Relaxed point defects in Ga2GeTe (I-42d)

Each is one defect in a periodic cell, named by the atoms that it adds and removes. Nearby atoms may have rearranged, and its site needn't be the most stable one. Unless it was free, the lattice is the bulk crystal's, which may come from another functional.

One Te vacancy (Ga24Ge12Te11, charge -2), loosely relaxed in r2SCAN+rVV10:
47
Lattice="2.9673 -8.902 -5.9388 2.9673 8.902 -5.9388 8.902 -2.9673 5.9388" pbc="T T T"
Ge 5.964 -2.901 -8.952
Ge 5.928 2.923 -8.927
Ga 4.498 -4.085 -7.415
Ga 6.875 -1.138 -7.374
Ga 4.906 1.217 -7.388
Ge 8.612 -2.678 -6.043
Ge 3.155 2.738 -6.027
Te 5.94 5.865 -5.952
Te 5.998 -5.832 -5.912
Ge 3.281 -2.647 -5.844
Ge 8.633 2.582 -5.819
Ga 13.57 -4.491 -4.551
Ga 4.248 -7.362 -4.517
Ga 10.135 -1.446 -4.528
Ga 4.838 -0.919 -4.537
Ga 7.087 0.843 -4.547
Ga 4.166 4.378 -4.457
Ga 7.728 -4.275 -4.376
Te 11.857 -2.979 -3.054
Te 5.929 -8.873 -3.017
Ge 8.846 -0.067 -2.998
Ge 3.061 -0.018 -3.006
Te 5.906 2.931 -2.98
Te 11.867 2.922 -2.984
Ge 8.848 5.925 -2.965
Ge 8.92 -5.861 -2.907
Te 5.92 -2.969 -2.856
Ga 10.425 -10.654 -1.529
Ga 7.361 -7.14 -1.47
Ga 4.468 -4.852 -1.45
Ga 1.548 -1.261 -1.526
Ga 10.447 1.082 -1.546
Ga 7.208 4.849 -1.507
Ga 10.479 -4.682 -1.413
Ga 7.484 -1.315 -1.398
Ga 4.415 1.273 -1.44
Te 8.836 2.967 -0.093
Te 9.013 -8.831 -0.038
Ge 0.058 -0.004 -0.047
Ge 5.956 0.017 -0.008
Te 8.815 -3.1 0.133
Ga 10.851 -7.266 1.472
Ga 4.7 -1.481 1.452
Ga 10.671 -1.512 1.498
Ga 7.134 1.523 1.51
Ga 6.922 -4.687 1.555
Te 8.936 0.048 2.97

One Te vacancy (Ga24Ge12Te11, charge -1, atomic moments summing to 0.5 μB), loosely relaxed in r2SCAN+rVV10:
47
Lattice="2.9673 -8.902 -5.9388 2.9673 8.902 -5.9388 8.902 -2.9673 5.9388" pbc="T T T"
Ge 5.932 -2.94 -8.937
Ga 4.48 1.747 -7.451
Ga 4.486 -4.12 -7.376
Ga 7.346 -1.643 -7.418
Te 5.933 5.867 -5.957
Te 5.981 -5.874 -5.88
Ge 8.85 -2.891 -5.926
Ge 3.275 -2.634 -5.853
Ge 8.636 2.617 -5.834
Ga 4.828 -0.892 -4.609
Ga 7.056 0.881 -4.631
Ga 4.222 -7.416 -4.488
Ga 13.624 -4.446 -4.523
Ga 10.185 -1.424 -4.486
Ga 4.165 4.414 -4.453
Ga 7.718 -4.371 -4.338
Ge 8.801 -0.034 -3.053
Te 5.956 -8.908 -2.998
Ge 2.997 -5.92 -3.012
Te 11.883 -2.942 -3.011
Ge 3.068 -0.017 -3.032
Te 5.885 2.927 -3.004
Te 11.852 2.928 -2.984
Ge 8.865 5.917 -2.983
Ge 8.924 -5.909 -2.873
Te 5.929 -2.947 -2.927
Ga 1.56 -1.279 -1.557
Ga 10.308 1.183 -1.552
Ga 10.411 -10.662 -1.519
Ga 4.496 -4.802 -1.46
Ga 7.324 4.736 -1.516
Ga 7.376 -7.162 -1.426
Ga 10.472 -4.682 -1.412
Ga 7.472 -1.302 -1.439
Ga 4.409 1.269 -1.45
Ge 0.077 -0.011 -0.075
Te 9.026 -8.845 -0.008
Ge 11.817 -0.059 -0.005
Ge 5.957 0.016 -0.029
Te 8.854 2.978 -0.029
Te 8.81 -3.082 0.095
Ga 4.717 -1.495 1.436
Ga 10.833 -7.222 1.473
Ga 6.948 -4.667 1.526
Ga 10.601 -1.527 1.53
Ga 7.12 1.494 1.524
Te 8.917 0.04 3

One Te vacancy (Ga24Ge12Te11, charge -3, atomic moments summing to 0.6 μB), loosely relaxed in r2SCAN+rVV10:
47
Lattice="2.9673 -8.902 -5.9388 2.9673 8.902 -5.9388 8.902 -2.9673 5.9388" pbc="T T T"
Ge 5.929 -2.887 -8.899
Te 8.849 -0.012 -8.903
Ge 5.933 2.921 -8.897
Ga 4.443 -4.122 -7.414
Ga 5.013 1.231 -7.268
Ga 6.718 -1.163 -7.192
Ge 8.592 -2.679 -6.018
Ge 3.185 2.769 -6.013
Te 5.983 -5.871 -5.932
Te 5.953 5.877 -5.938
Ge 3.207 -2.726 -5.824
Ge 8.708 2.658 -5.822
Ga 4.891 -1.018 -4.691
Ga 7.05 0.947 -4.695
Ga 4.245 -7.375 -4.486
Ga 13.562 -4.476 -4.519
Ga 10.091 -1.454 -4.481
Ga 7.724 -4.318 -4.394
Ga 4.151 4.423 -4.426
Ge 3.123 -0.076 -3.074
Te 11.871 -2.945 -3.006
Ge 8.802 0.032 -3.047
Te 11.876 2.936 -2.966
Te 5.916 2.973 -2.98
Ge 8.857 5.923 -2.964
Ge 8.927 -5.892 -2.926
Te 5.926 -2.979 -2.887
Ga 10.417 -10.668 -1.509
Ga 7.363 -7.153 -1.489
Ga 4.511 -4.831 -1.463
Ga 1.581 -1.237 -1.535
Ga 10.451 1.063 -1.549
Ga 4.43 1.253 -1.485
Ga 7.193 4.871 -1.502
Ga 10.483 -4.705 -1.437
Ga 7.477 -1.277 -1.449
Te 8.842 2.983 -0.082
Te 8.972 -8.871 -0.024
Ge 0.066 -0.012 -0.034
Ge 5.953 0.016 -0.014
Te 8.861 -3.049 0.089
Ga 10.793 -7.324 1.481
Ga 6.994 -4.625 1.516
Ga 4.696 -1.464 1.474
Ga 10.717 -1.524 1.486
Ga 7.154 1.514 1.491
Te 8.932 0.003 2.952

One Ge vacancy (Ga24Ge11Te12, charge -4), loosely relaxed in r2SCAN+rVV10:
47
Lattice="2.9673 -8.902 -5.9388 2.9673 8.902 -5.9388 8.902 -2.9673 5.9388" pbc="T T T"
Ge 5.908 -2.779 -9.078
Ga 4.468 -4.076 -7.552
Ga 7.457 -1.749 -7.493
Ga 4.426 1.773 -7.496
Te 5.864 -5.888 -5.984
Ge 8.908 -2.968 -5.95
Te 11.891 -0.102 -5.965
Ge 2.988 3.004 -5.951
Te 5.89 -0.019 -5.946
Ga 3.784 -7.824 -4.976
Ga 14.04 -4.039 -4.905
Ga 7.646 -4.476 -4.498
Ga 7.649 1.476 -4.466
Ga 4.225 4.534 -4.475
Ga 4.069 -1.456 -4.394
Ga 10.125 -1.484 -4.431
Ge 3.027 -6.115 -3.154
Te 5.939 -8.871 -3.015
Ge 8.89 -5.934 -2.967
Te 5.898 -2.973 -2.976
Te 11.841 -2.977 -2.983
Ge 8.869 -0.006 -2.963
Te 5.924 2.968 -2.954
Ge 2.81 -0.032 -2.835
Ga 7.441 -7.251 -1.471
Ga 4.397 -4.823 -1.549
Ga 10.358 -4.659 -1.479
Ga 7.376 -1.21 -1.454
Ga 4.386 1.24 -1.461
Ga 10.376 1.253 -1.505
Ga 7.481 4.708 -1.475
Ga 10.853 -11.083 -1.023
Ga 1.155 -0.899 -1.034
Ge 5.946 -5.96 -0.026
Ge 11.844 -5.941 -0.016
Te 3.055 -2.961 -0.002
Te 8.87 -2.944 0.045
Ge 5.908 0.031 0.045
Te 8.971 3.013 0.022
Ga 10.605 -7.491 1.473
Ga 7.222 1.527 1.468
Ga 7.117 -4.504 1.551
Ga 4.805 -1.519 1.623
Ga 10.668 -1.411 1.551
Te 8.932 -5.946 2.962
Te 8.875 0.039 2.986
Ge 6.137 -2.934 3.137

One Ge vacancy (Ga24Ge11Te12, charge +2), relaxed in r2SCAN+rVV10:
47
Lattice="2.9673 -8.902 -5.9388 2.9673 8.902 -5.9388 8.902 -2.9673 5.9388" pbc="T T T"
Ge 6.055 -3.009 -8.996
Ge 5.799 2.993 -8.824
Ga 4.447 -4.057 -7.461
Ga 7.376 -1.749 -7.391
Ga 4.381 1.601 -7.403
Te 5.953 -5.851 -5.988
Ge 8.912 -2.965 -5.964
Te 5.855 -0.059 -5.866
Te 11.853 0.022 -5.884
Ge 8.887 2.935 -5.922
Te 5.897 5.937 -5.938
Ga 14.074 -4.542 -4.898
Ga 7.708 1.367 -4.481
Ga 4.297 4.32 -4.459
Ga 7.659 -4.367 -4.42
Ga 10.197 -1.609 -4.417
Ga 4.006 -1.485 -4.265
Ga 4.522 -7.061 -4.139
Te 12.077 -3.079 -3.166
Ge 8.832 5.799 -3.055
Te 5.97 -8.928 -2.964
Ge 8.914 -5.868 -2.999
Ge 8.941 -0.104 -3
Te 5.967 2.838 -2.969
Te 5.887 -2.949 -2.931
Te 11.865 2.936 -2.925
Ge 2.698 -0.009 -2.73
Ga 10.02 -10.297 -1.853
Ga 10.441 -4.656 -1.553
Ga 7.447 -7.106 -1.507
Ga 4.455 -4.707 -1.468
Ga 7.438 -1.237 -1.477
Ga 10.385 1.147 -1.521
Ga 4.41 1.169 -1.456
Ga 7.371 4.634 -1.485
Ga 1.072 -1.169 -1.105
Te 8.986 2.972 -0.09
Ge 11.865 -5.862 -0.008
Te 8.927 -2.965 -0.01
Ge 5.981 0.032 -0.017
Ge 11.862 -0.05 -0.001
Ga 7.243 -4.508 1.443
Ga 4.741 -1.487 1.407
Ga 7.167 1.594 1.426
Ga 10.677 -7.368 1.465
Ga 10.632 -1.497 1.531
Te 8.903 0.107 2.942

One Ge vacancy (Ga24Ge11Te12, charge -2), loosely relaxed in r2SCAN+rVV10:
47
Lattice="2.9673 -8.902 -5.9388 2.9673 8.902 -5.9388 8.902 -2.9673 5.9388" pbc="T T T"
Ge 5.857 -2.731 -9.099
Te 8.954 -0.064 -8.894
Ga 4.447 -4.093 -7.556
Ga 4.429 1.759 -7.465
Ga 7.383 -1.777 -7.442
Te 5.908 -5.886 -5.967
Te 11.958 -0.203 -5.974
Ge 8.912 2.891 -5.972
Ge 8.878 -2.976 -5.928
Te 5.854 -0.023 -5.917
Ga 4.112 -7.889 -4.731
Ga 13.705 -3.929 -4.723
Ga 7.672 -4.49 -4.452
Ga 10.092 -1.442 -4.46
Ga 7.6 1.489 -4.463
Ga 4.179 4.615 -4.543
Ga 4.105 -1.518 -4.365
Ge 3.018 -6.142 -3.139
Ge 8.857 0.036 -2.978
Te 5.881 3.036 -3.012
Ge 8.91 -5.959 -2.94
Te 5.94 -2.98 -2.949
Te 11.763 -2.942 -2.929
Ge 2.968 0.103 -2.916
Ge 8.94 5.807 -2.937
Ga 4.434 -4.818 -1.578
Ga 7.478 -7.285 -1.463
Ga 4.488 1.308 -1.456
Ga 10.382 1.297 -1.55
Ga 7.392 4.663 -1.461
Ga 10.342 -4.695 -1.423
Ga 7.428 -1.213 -1.442
Ga 1.291 -0.349 -1.139
Te 2.962 -2.858 -0.089
Ge 11.874 0.09 -0.052
Ge 11.86 -5.961 0.007
Ge 5.96 0.034 0.039
Te 8.931 3 0.019
Te 8.891 -2.945 0.075
Ga 10.626 -7.523 1.447
Ga 7.168 -4.593 1.52
Ga 4.786 -1.534 1.523
Ga 10.691 -1.357 1.506
Ga 7.237 1.477 1.537
Te 8.996 -5.91 2.994
Te 8.898 -0.059 3.051
Ga 7.709 -2.562 4.707

One Ge vacancy (Ga24Ge11Te12, charge -3, atomic moments summing to 0.6 μB), loosely relaxed in r2SCAN+rVV10:
47
Lattice="2.9673 -8.902 -5.9388 2.9673 8.902 -5.9388 8.902 -2.9673 5.9388" pbc="T T T"
Ge 5.887 -2.77 -9.075
Ga 4.467 -4.099 -7.543
Ga 7.432 -1.758 -7.475
Ga 4.433 1.766 -7.48
Te 5.878 -5.901 -5.97
Te 11.923 -0.134 -5.961
Ge 8.913 2.931 -5.961
Ge 8.901 -2.974 -5.947
Te 5.888 -0.017 -5.936
Ga 3.901 -7.9 -4.882
Ga 13.879 -3.979 -4.795
Ga 7.649 -4.477 -4.485
Ga 7.635 1.483 -4.461
Ga 4.199 4.558 -4.502
Ga 4.1 -1.479 -4.394
Ga 10.116 -1.472 -4.445
Ge 3.018 -6.121 -3.147
Te 5.947 -8.893 -2.989
Ge 8.897 -5.941 -2.965
Te 5.914 -2.972 -2.963
Te 11.818 -2.966 -2.958
Ge 8.872 0.01 -2.967
Te 5.907 2.998 -2.978
Ge 2.89 0.03 -2.883
Ga 4.407 -4.817 -1.565
Ga 7.457 -7.252 -1.469
Ga 10.352 -4.682 -1.46
Ga 4.43 1.273 -1.458
Ga 10.378 1.275 -1.515
Ga 7.449 4.685 -1.476
Ga 7.399 -1.212 -1.45
Ga 1.226 -0.732 -1.137
Ge 11.857 -5.947 -0.007
Te 3 -2.914 -0.038
Ge 5.932 0.033 0.04
Ge 11.88 0.052 -0.027
Te 8.954 3.009 0.023
Te 8.881 -2.948 0.051
Ga 10.617 -7.488 1.468
Ga 7.136 -4.524 1.538
Ga 10.667 -1.394 1.529
Ga 7.233 1.499 1.502
Ga 4.783 -1.509 1.58
Te 8.957 -5.912 2.995
Te 8.883 -0.015 3.025
Ge 6.065 -2.983 3.081
Ga 7.807 -2.32 4.833

One Ge vacancy (Ga24Ge11Te12, charge +1, atomic moments summing to 0.6 μB), relaxed in r2SCAN+rVV10:
47
Lattice="2.9673 -8.902 -5.9388 2.9673 8.902 -5.9388 8.902 -2.9673 5.9388" pbc="T T T"
Ga 5.642 -1.224 -10.843
Ge 6.094 -2.9 -9.002
Ge 5.836 2.947 -8.856
Ga 4.5 -4.039 -7.468
Ga 7.471 -1.736 -7.375
Ga 4.362 1.678 -7.393
Te 5.749 -5.966 -5.911
Ge 8.892 -3.009 -5.898
Te 5.874 -0.03 -5.881
Te 11.818 -0.013 -5.894
Ge 8.9 2.92 -5.935
Ge 2.951 2.965 -5.893
Ga 7.57 -4.474 -4.471
Ga 7.681 1.406 -4.457
Ga 3.881 -7.708 -4.375
Ga 4.306 4.376 -4.438
Ga 10.15 -1.619 -4.339
Ga 4.052 -1.483 -4.326
Te 12.03 -3.044 -3.071
Te 5.949 -8.904 -2.977
Ge 8.904 -5.88 -3.013
Te 5.895 -2.961 -2.951
Ge 8.916 -0.052 -2.96
Te 11.865 2.886 -2.979
Ge 8.847 5.798 -3.032
Te 5.962 2.883 -2.923
Ge 2.773 -0.013 -2.773
Ga 10.041 -10.294 -1.851
Ga 7.441 -7.132 -1.533
Ga 4.482 -4.764 -1.526
Ga 10.4 -4.642 -1.549
Ga 7.399 -1.219 -1.476
Ga 10.349 1.206 -1.452
Ga 4.355 1.244 -1.402
Ga 7.413 4.647 -1.416
Ga 1.219 -1.297 -1.256
Ge 11.852 -5.868 -0.032
Te 3.018 -3.005 -0.001
Te 8.903 -2.945 -0.001
Ge 5.967 0.079 -0.012
Te 9.117 3.112 -0.001
Ga 10.694 -7.418 1.436
Ga 7.23 -4.505 1.433
Ga 7.222 1.645 1.394
Ga 10.637 -1.493 1.542
Ga 4.754 -1.441 1.46
Te 8.913 0.123 2.942

One Ge vacancy (Ga24Ge11Te12, charge -1, atomic moments summing to 0.6 μB), loosely relaxed in r2SCAN+rVV10:
47
Lattice="2.9673 -8.902 -5.9388 2.9673 8.902 -5.9388 8.902 -2.9673 5.9388" pbc="T T T"
Ge 6.031 -2.952 -8.985
Ge 5.974 2.835 -8.998
Ga 4.477 -4.076 -7.443
Ga 7.414 -1.737 -7.394
Ga 4.468 1.704 -7.441
Ge 8.926 2.833 -5.984
Ge 2.981 2.966 -5.966
Te 5.965 -5.829 -5.926
Ge 8.928 -2.964 -5.943
Te 5.796 -0.084 -5.831
Ga 13.914 -4.377 -4.719
Ga 4.241 -7.595 -4.582
Ga 10.22 -1.527 -4.473
Ga 7.663 1.377 -4.484
Ga 4.306 4.437 -4.525
Ga 7.662 -4.366 -4.412
Ga 3.882 -1.508 -4.16
Te 11.991 -3.047 -3.059
Te 5.994 -8.969 -2.999
Ge 8.902 -5.9 -2.983
Ge 8.95 -0.062 -2.996
Te 5.948 2.907 -2.98
Te 5.877 -2.943 -2.906
Ge 2.611 0.045 -2.615
Ga 10.45 1.23 -1.576
Ga 7.482 -7.259 -1.52
Ga 4.449 -4.822 -1.505
Ga 10.4 -4.693 -1.482
Ga 7.457 -1.219 -1.457
Ga 7.425 4.706 -1.523
Ga 4.403 1.244 -1.448
Ga 0.713 0.033 -0.746
Te 9.029 -9.071 -0.104
Te 2.929 -2.987 -0.146
Te 8.973 3.005 -0.085
Ge 11.843 -5.931 0.042
Te 8.915 -2.976 0.044
Ge 5.943 0.021 -0.003
Ga 4.704 -1.597 1.367
Ga 7.174 1.581 1.421
Ga 10.619 -7.506 1.463
Ga 7.204 -4.644 1.483
Ga 10.684 -1.431 1.548
Ge 5.932 -3.073 2.845
Te 8.901 0.135 2.92
Te 9.009 -5.934 3.003
Ga 7.55 -1.92 4.225

One Ga vacancy (Ga23Ge12Te12, charge -3), loosely relaxed in r2SCAN+rVV10:
47
Lattice="2.9673 -8.902 -5.9388 2.9673 8.902 -5.9388 8.902 -2.9673 5.9388" pbc="T T T"
Ge 5.93 -2.926 -8.92
Ga 7.478 -1.711 -7.471
Ga 4.525 1.854 -7.515
Ga 4.505 -4.194 -7.399
Te 11.835 -0.022 -5.974
Ge 2.996 2.984 -5.967
Te 5.863 -5.975 -5.904
Ge 8.898 -2.967 -5.947
Te 5.91 -0.012 -5.943
Ge 3.21 -8.483 -5.583
Ga 7.634 -4.499 -4.534
Ga 13.716 -4.308 -4.496
Ga 10.131 -1.497 -4.45
Ga 7.671 1.47 -4.477
Ga 4.197 4.511 -4.479
Ga 4.157 -1.491 -4.429
Ge 3.154 -6.334 -3.312
Te 5.847 -8.87 -3.078
Ge 8.855 -5.951 -2.978
Te 5.902 -3.016 -2.977
Ge 8.884 -0.014 -2.968
Te 5.922 2.969 -2.977
Te 11.835 -2.977 -2.933
Ge 2.932 -0.012 -2.916
Ga 4.274 -4.885 -1.614
Ga 7.335 -7.249 -1.542
Ga 10.36 -4.751 -1.48
Ga 7.371 -1.243 -1.492
Ga 10.382 1.239 -1.495
Ga 7.429 4.707 -1.484
Ga 10.486 -10.775 -1.358
Ga 4.405 1.278 -1.44
Ga 1.353 -1.079 -1.313
Ge 5.886 -5.936 -0.07
Ge 11.854 -5.968 0.015
Te 2.996 -2.95 -0.022
Te 8.891 -2.97 0.007
Ge 5.913 0 0.011
Te 8.924 2.99 0.018
Ga 10.705 -7.547 1.538
Ga 7.13 -4.505 1.473
Ga 10.678 -1.464 1.499
Ga 7.166 1.484 1.49
Ga 4.698 -1.463 1.579
Te 8.909 -5.935 2.966
Ge 5.991 -2.979 2.996
Te 8.904 0.003 2.977

One Ga vacancy (Ga23Ge12Te12, charge -2, atomic moments summing to 0.6 μB), loosely relaxed in r2SCAN+rVV10:
47
Lattice="2.9673 -8.902 -5.9388 2.9673 8.902 -5.9388 8.902 -2.9673 5.9388" pbc="T T T"
Ge 5.955 2.628 -9.219
Ge 5.93 -2.935 -8.918
Ga 7.478 -1.723 -7.473
Ga 4.469 1.741 -7.48
Ga 4.517 -4.22 -7.409
Ge 2.976 -2.989 -5.952
Ge 8.898 -2.973 -5.951
Te 11.816 -0.027 -5.966
Ge 2.993 2.994 -5.967
Te 5.859 -5.981 -5.892
Te 5.912 -0.031 -5.935
Ge 3.163 -8.47 -5.528
Ga 7.641 -4.504 -4.54
Ga 13.687 -4.319 -4.46
Ga 7.655 1.479 -4.477
Ga 4.203 4.507 -4.48
Ga 4.15 -1.502 -4.418
Ga 10.101 -1.495 -4.445
Te 5.855 -8.888 -3.068
Ge 8.854 -5.958 -2.986
Te 5.92 -3.011 -2.989
Ge 8.873 0.001 -2.971
Te 5.928 2.984 -2.981
Te 11.797 -2.999 -2.938
Ge 2.957 0.022 -2.923
Ga 4.373 -4.909 -1.665
Ga 7.349 -7.26 -1.554
Ga 10.338 -4.761 -1.476
Ga 7.385 -1.241 -1.48
Ga 10.387 1.245 -1.508
Ga 7.434 4.709 -1.484
Ga 10.478 -10.751 -1.361
Ga 4.427 1.297 -1.44
Ga 1.449 -1.027 -1.268
Ge 5.918 -5.96 -0.062
Te 3.004 -2.989 -0.047
Te 8.895 -2.974 0.009
Ge 5.926 0.01 0.006
Te 8.939 2.992 0.013
Ga 10.653 -7.494 1.445
Ga 7.141 -4.496 1.473
Ga 10.673 -1.459 1.491
Ga 7.18 1.484 1.494
Ga 4.708 -1.464 1.551
Te 8.947 -5.9 3.013
Ge 5.993 -2.98 2.993
Te 8.91 -0.002 2.977

One interstitial Te atom (Ga24Ge12Te13, charge -2), loosely relaxed in r2SCAN+rVV10:
49
Lattice="2.9673 -8.902 -5.9388 2.9673 8.902 -5.9388 8.902 -2.9673 5.9388" pbc="T T T"
Ge 5.979 -3.046 -8.886
Ga 4.498 1.763 -7.512
Ga 7.446 -1.761 -7.431
Ga 4.78 -4.118 -7.081
Ge 8.928 -3 -5.955
Te 5.962 0.042 -5.959
Ge 2.995 8.758 -5.872
Ge 3.249 -2.837 -5.757
Te 11.79 -0.075 -5.79
Te 6.048 -5.916 -5.717
Ga 4.224 -7.495 -4.464
Ga 7.732 1.502 -4.508
Ga 4.193 4.415 -4.511
Ga 13.604 -4.545 -4.39
Ga 10.026 -1.502 -4.398
Ga 7.808 -4.392 -4.281
Ga 4.244 -1.231 -4.272
Ge 2.665 0.14 -3.071
Ge 9.073 -6.059 -3.039
Ge 3.042 -5.957 -3.039
Te 11.899 -2.993 -2.996
Te 5.938 3.002 -3.027
Te 5.993 -8.923 -2.944
Te 5.976 -2.869 -2.932
Ge 8.84 0.007 -2.95
Te 11.581 -8.417 -1.871
Ga 4.065 1.492 -1.73
Ga 10.716 -5.056 -1.586
Ga 4.527 -4.72 -1.56
Ga 7.5 4.835 -1.612
Ga 7.529 -7.189 -1.484
Ga 1.452 -1.295 -1.512
Ga 10.394 1.227 -1.539
Ga 10.432 -10.697 -1.332
Ga 7.42 -1.083 -1.334
Ge 5.496 0.116 -0.471
Te 9.038 -3.384 -0.397
Ge 11.902 -0.02 -0.093
Te 8.903 3.039 -0.128
Ge 6.01 -5.916 -0.046
Te 2.986 -3.011 -0.049
Ga 6.805 1.634 0.921
Ga 10.531 -1.675 1.048
Te 8.191 -0.582 1.226
Ga 10.782 -7.46 1.347
Ga 4.78 -1.366 1.348
Ga 7.292 -4.422 1.387
Ge 6.083 -2.835 2.833
Te 8.94 -5.976 2.897

One interstitial Te atom (Ga24Ge12Te13, charge -1, atomic moments summing to 0.5 μB), loosely relaxed in r2SCAN+rVV10:
49
Lattice="2.9673 -8.902 -5.9388 2.9673 8.902 -5.9388 8.902 -2.9673 5.9388" pbc="T T T"
Ge 6 -3.01 -8.909
Ga 4.534 1.759 -7.502
Ga 7.455 -1.745 -7.43
Ga 4.796 -4.132 -7.146
Ge 8.924 -2.993 -5.955
Te 5.949 0.012 -5.956
Ge 3.036 2.962 -6.043
Ge 3.007 8.797 -5.875
Te 6.062 -5.974 -5.801
Ge 3.163 -2.922 -5.83
Te 11.784 -0.058 -5.78
Ga 4.24 -7.47 -4.462
Ga 7.718 1.486 -4.499
Ga 4.211 4.424 -4.506
Ga 13.614 -4.516 -4.406
Ga 10.038 -1.52 -4.386
Ga 7.762 -4.406 -4.338
Ga 4.2 -1.331 -4.342
Ge 9.024 -6.032 -3.053
Ge 2.697 0.094 -3.1
Ge 3.05 -5.937 -3.031
Te 11.911 -2.982 -2.99
Te 5.944 -2.897 -2.977
Te 5.955 2.995 -3.03
Te 5.986 -8.905 -2.943
Ge 8.851 -0.001 -2.944
Te 11.553 -8.372 -1.945
Ga 4.17 1.379 -1.77
Ga 10.651 -4.986 -1.618
Ga 7.486 4.825 -1.596
Ga 7.518 -7.182 -1.482
Ga 4.52 -4.71 -1.534
Ga 1.46 -1.267 -1.507
Ga 10.403 1.217 -1.535
Ga 7.421 -1.163 -1.382
Ga 10.403 -10.674 -1.301
Te 8.988 -3.311 -0.363
Ge 5.586 0.087 -0.385
Te 8.924 3.045 -0.13
Ge 6 -5.925 -0.035
Te 2.99 -2.985 -0.045
Ga 6.868 1.66 0.948
Ga 10.588 -1.642 1.064
Ga 10.706 -7.43 1.441
Ga 7.248 -4.416 1.412
Ga 4.76 -1.38 1.387
Te 8.248 -0.572 1.367
Te 8.921 -5.948 2.92
Ge 6.063 -2.833 2.872

One interstitial Ge atom (Ga24Ge13Te12, charge +2), relaxed in r2SCAN+rVV10:
49
Lattice="2.9673 -8.902 -5.9388 2.9673 8.902 -5.9388 8.902 -2.9673 5.9388" pbc="T T T"
Ge 5.973 -2.916 -8.886
Ge 5.926 2.951 -8.888
Ga 4.536 -4.147 -7.385
Ga 7.448 -1.694 -7.407
Ga 4.441 1.707 -7.426
Ge 2.997 3.039 -5.959
Ge 3 -8.88 -5.925
Te 5.953 -5.949 -5.93
Ge 2.988 -2.986 -5.935
Ge 8.9 -2.928 -5.916
Te 5.946 0.023 -5.918
Te 11.878 0 -5.919
Ga 7.675 -4.448 -4.479
Ga 4.22 -1.492 -4.477
Ga 4.208 -7.415 -4.421
Ga 13.65 -4.419 -4.428
Ga 10.154 -1.488 -4.425
Ga 7.663 1.522 -4.425
Ga 4.207 4.513 -4.425
Te 5.963 -8.884 -2.966
Te 5.873 -3.053 -3.014
Te 11.874 -2.978 -2.961
Ge 8.914 0.021 -2.968
Te 5.949 3.022 -2.962
Ge 8.829 -5.864 -2.901
Ge 3.117 -0.043 -2.894
Ga 7.306 -1.327 -1.632
Ga 10.528 1.382 -1.641
Ga 10.441 -4.732 -1.493
Ga 4.544 1.297 -1.469
Ga 7.399 4.77 -1.476
Ga 10.384 -10.66 -1.445
Ga 7.412 -7.189 -1.447
Ga 4.42 -4.753 -1.433
Ga 1.539 -1.186 -1.438
Ge 5.958 -5.938 0.014
Te 2.99 -2.957 0.019
Te 8.932 -2.985 0.019
Ge 5.974 -0.024 0.015
Te 8.917 3.016 0.004
Ge 8.946 -0.008 0.069
Ga 10.684 -7.447 1.473
Ga 7.14 -4.432 1.493
Ga 4.717 -1.491 1.524
Ga 10.814 -1.505 1.599
Ga 7.08 1.551 1.592
Te 9.007 -5.831 2.892
Ge 5.957 -2.958 2.99
Te 8.948 0.023 3.065

One interstitial Ge atom (Ga24Ge13Te12, charge -2), loosely relaxed in r2SCAN+rVV10:
49
Lattice="2.9673 -8.902 -5.9388 2.9673 8.902 -5.9388 8.902 -2.9673 5.9388" pbc="T T T"
Ge 5.926 -0.016 -11.836
Te 8.962 -0.109 -8.955
Ge 5.931 -2.977 -8.861
Ga 4.038 2.126 -7.769
Ga 4.431 -4.192 -7.404
Ga 7.393 -1.863 -7.289
Te 6.127 0.78 -7.313
Ge 8.959 -3.08 -5.965
Ge 3.025 -2.752 -6.043
Te 5.887 -5.946 -5.901
Ge 8.802 2.816 -5.888
Te 5.943 5.903 -5.9
Ge 3 2.979 -5.79
Ge 6.537 -0.691 -5.202
Ga 4.332 -1.383 -4.5
Ga 9.981 -1.426 -4.52
Ga 7.645 -4.45 -4.424
Ga 13.605 -4.417 -4.356
Ga 4.25 4.46 -4.358
Ga 4.083 -7.438 -4.327
Ga 7.666 1.305 -4.323
Ge 2.82 -5.662 -3.18
Te 11.731 -2.898 -3.094
Ge 8.859 -5.95 -2.955
Ge 8.918 5.886 -2.973
Te 5.896 -3.065 -2.854
Ge 2.987 -0.049 -2.947
Te 5.962 2.936 -2.909
Te 11.845 2.972 -2.948
Ge 9.034 0.034 -2.825
Ga 10.359 -4.638 -1.566
Ga 10.371 -10.68 -1.456
Ga 7.353 -7.208 -1.504
Ga 7.45 -1.249 -1.494
Ga 4.354 -4.865 -1.445
Ga 1.489 -1.232 -1.444
Ga 4.422 1.229 -1.445
Ga 7.51 4.629 -1.429
Ga 10.47 1.212 -1.307
Te 8.88 -8.885 -0.024
Te 8.883 -2.997 0.034
Ge 5.96 -0.016 -0.024
Te 8.936 2.941 0.059
Ga 10.591 -7.156 1.26
Ga 7.1 -4.528 1.463
Ga 4.778 -1.501 1.485
Ga 10.635 -1.541 1.535
Ga 7.128 1.476 1.5
Te 8.876 -0.022 2.997
